Relaxed structures: I4/mcm CuAl2(101) on I4/mmm In(101)

3 cells of CuAl2(101) on 7 of In(101), with [010] along [10-1]; the film is strained by +0.6% and −3.8% in the plane and +2.0% along its normal. The learned potential PET-MAD placed the film on the substrate, for up to three pairs of terminations. DFT then relaxed up to 6 Å on each side of the interface, with the rest of the substrate held and the rest of the film rigid, and the same atoms of each slab alone.

The interface (42 Al, 21 Cu and 35 In atoms), relaxed in r2SCAN+rVV10:
98
Lattice="0 5.7638 0 -11.5745 2.8819 0 0 0 38.4" pbc="T T F"
In -1.654 1.05 6.877
In -9.921 3.932 6.877
In -6.614 3.932 6.877
In -3.307 3.932 6.877
In 0 3.932 6.877
In -8.268 6.814 6.877
In -4.96 6.814 6.877
In 0 0.064 9.584
In -8.267 2.946 9.584
In -4.96 2.946 9.584
In -1.653 2.946 9.584
In -9.921 5.828 9.584
In -6.614 5.828 9.584
In -3.307 5.828 9.584
In -6.614 1.969 12.215
In -3.307 1.969 12.215
In 0 1.969 12.215
In -8.268 4.851 12.215
In -4.96 4.851 12.215
In -1.654 4.851 12.215
In -9.921 7.733 12.215
In -9.837 3.793 14.892
In -3.239 3.886 14.902
In -8.281 6.675 14.892
In -4.92 6.719 14.913
In -1.713 0.992 15.036
In -6.608 3.7 14.972
In -0.042 3.744 14.98
In -11.444 3.078 17.453
In -6.501 5.777 17.466
In -4.581 3.483 17.6
In -9.577 6 17.638
In -3.318 6.503 17.826
In -8.169 3.119 17.987
In -1.019 3.129 18.098
Al -2.882 4.506 19.841
Al -6.641 7.308 19.821
Al -10.554 4.372 19.88
Cu -8.075 5.198 19.938
Cu -4.196 2.343 20.003
Cu -0.369 5.183 20.01
Al -5.766 4.329 20.397
Al -9.617 7.202 20.425
Al -1.9 1.439 20.481
Al -8.079 3.262 21.631
Al -0.342 3.263 21.665
Al -4.258 6.141 21.665
Cu -5.735 2.347 21.975
Cu -9.583 5.201 21.981
Cu -1.875 5.207 21.99
Al -7.286 6.124 22.235
Al -11.128 3.214 22.305
Al -3.405 3.221 22.266
Al -1.871 1.425 23.541
Al -5.748 4.326 23.525
Al -9.586 7.184 23.534
Cu -7.249 2.316 23.873
Cu -11.104 5.198 23.886
Cu -3.399 5.194 23.876
Al -4.915 1.428 24.215
Al -8.767 4.307 24.213
Al -1.052 4.308 24.218
Al -11.08 3.219 25.462
Al -3.364 3.219 25.462
Al -7.222 6.101 25.462
Cu -8.746 2.319 25.778
Cu -1.03 2.319 25.778
Cu -4.888 5.201 25.778
Al -6.413 3.219 26.096
Al -10.271 6.101 26.096
Al -2.555 6.101 26.096
Al -4.885 1.405 27.361
Al -8.743 4.287 27.361
Al -1.026 4.287 27.361
Cu -2.543 2.306 27.665
Cu -6.401 5.188 27.665
Cu -10.26 8.07 27.665
Al -0.198 1.41 28.013
Al -4.056 4.292 28.013
Al -7.914 7.173 28.013
Al -6.355 3.245 29.255
Al -10.213 6.126 29.255
Al -2.497 6.126 29.255
Cu -4.08 2.288 29.558
Cu -7.938 5.17 29.558
Cu -0.222 5.17 29.558
Al -9.495 3.211 29.93
Al -1.778 3.211 29.93
Al -5.636 6.093 29.93
Al -0.261 1.284 31.215
Al -4.119 4.166 31.215
Al -7.977 7.048 31.215
Cu -5.703 2.302 31.545
Cu -9.561 5.184 31.545
Cu -1.845 5.184 31.545
Al -3.594 1.078 31.72
Al -7.452 3.96 31.72
Al -11.31 6.842 31.72

The strained slab of I4/mcm CuAl2(101) alone (42 Al and 21 Cu atoms), relaxed in r2SCAN+rVV10:
63
Lattice="0 5.7638 0 -11.5745 2.8819 0 0 0 25.6" pbc="T T F"
Al -10.176 4.043 6.777
Al -2.46 4.043 6.777
Al -6.318 6.925 6.777
Cu -4.152 2.311 7.028
Cu -8.011 5.193 7.028
Cu -0.294 5.193 7.028
Al -1.867 1.317 7.321
Al -5.725 4.198 7.321
Al -9.583 7.08 7.321
Al -8.068 3.209 8.607
Al -0.352 3.209 8.607
Al -4.21 6.091 8.607
Cu -5.738 2.308 9.005
Cu -9.596 5.19 9.005
Cu -1.879 5.19 9.005
Al -11.156 3.241 9.272
Al -3.44 3.241 9.272
Al -7.298 6.123 9.272
Al -1.884 1.425 10.538
Al -5.742 4.306 10.538
Al -9.6 7.188 10.538
Cu -7.264 2.313 10.893
Cu -11.122 5.195 10.893
Cu -3.406 5.195 10.893
Al -4.91 1.424 11.207
Al -8.768 4.306 11.207
Al -1.052 4.306 11.207
Al -11.095 3.227 12.482
Al -3.379 3.227 12.482
Al -7.237 6.109 12.482
Cu -8.761 2.326 12.799
Cu -1.045 2.326 12.799
Cu -4.903 5.208 12.799
Al -6.428 3.227 13.116
Al -10.286 6.108 13.116
Al -2.57 6.108 13.116
Al -4.899 1.413 14.382
Al -8.757 4.295 14.382
Al -1.041 4.295 14.382
Cu -2.558 2.314 14.686
Cu -6.416 5.196 14.686
Cu -10.274 8.078 14.686
Al -0.212 1.417 15.034
Al -4.071 4.299 15.034
Al -7.929 7.181 15.034
Al -6.37 3.252 16.275
Al -10.228 6.134 16.275
Al -2.512 6.134 16.275
Cu -4.095 2.296 16.578
Cu -7.953 5.178 16.578
Cu -0.237 5.178 16.578
Al -9.509 3.219 16.951
Al -1.793 3.219 16.951
Al -5.651 6.101 16.951
Al -0.275 1.292 18.236
Al -4.133 4.174 18.236
Al -7.991 7.056 18.236
Cu -5.718 2.309 18.566
Cu -9.576 5.191 18.566
Cu -1.859 5.191 18.566
Al -3.608 1.086 18.74
Al -7.466 3.968 18.74
Al -11.324 6.849 18.74
